Relaxed point defects in CuRh2S4 (Fd-3m)

Each is one defect in a periodic cell, named by the atoms that it adds and removes. Nearby atoms may have rearranged, and its site needn't be the most stable one. Unless it was free, the lattice is the bulk crystal's, which may come from another functional.

One Cu vacancy (Cu7Rh16S32), relaxed in r2SCAN:
55
Lattice="0 0 9.8042 0 -9.8042 0 9.8042 0 0" pbc="T T T"
S 7.281 -9.712 0.093
S 4.975 -7.446 0.093
S 2.359 -4.83 0.093
S 0.093 -2.524 0.093
Cu 6.128 -3.677 1.226
S 4.975 -9.712 2.359
S 7.281 -7.446 2.359
S 0.093 -4.83 2.359
S 2.359 -2.524 2.359
S 2.544 -7.26 2.544
Rh 4.894 -7.344 2.461
S 4.82 -4.984 2.539
Rh 2.461 -4.911 2.461
S 7.435 -2.369 2.539
Rh 9.795 -2.443 2.461
S 9.711 -0.093 2.544
Rh 7.362 -0.009 2.461
Cu 8.585 -6.134 3.671
Cu 3.671 -1.22 3.671
S 4.82 -7.265 4.82
S 2.539 -4.984 4.82
S 9.716 -2.369 4.82
S 7.435 -0.088 4.82
Rh 2.461 -7.344 4.894
Rh 4.903 -4.902 4.903
Rh 7.353 -2.452 4.903
Rh 9.795 -0.009 4.894
S 2.359 -9.712 4.975
S 0.093 -7.446 4.975
S 7.27 -4.818 4.986
S 4.986 -2.535 4.986
Cu 6.128 -8.579 6.128
Cu 1.226 -3.677 6.128
S 0.093 -9.712 7.281
S 2.359 -7.446 7.281
S 4.986 -4.818 7.27
S 7.27 -2.535 7.27
S 7.435 -7.265 7.435
Rh 9.795 -7.344 7.362
S 9.716 -4.984 7.435
Rh 7.353 -4.902 7.353
Rh 4.903 -2.452 7.353
S 2.539 -2.369 7.435
S 4.82 -0.088 7.435
Rh 2.461 -0.009 7.362
Cu 3.671 -6.134 8.585
Cu 8.585 -1.22 8.585
S 9.711 -7.26 9.711
S 7.435 -4.984 9.716
S 4.82 -2.369 9.716
S 2.544 -0.093 9.711
Rh 7.362 -7.344 9.795
Rh 9.795 -4.911 9.795
Rh 2.461 -2.443 9.795
Rh 4.894 -0.009 9.795
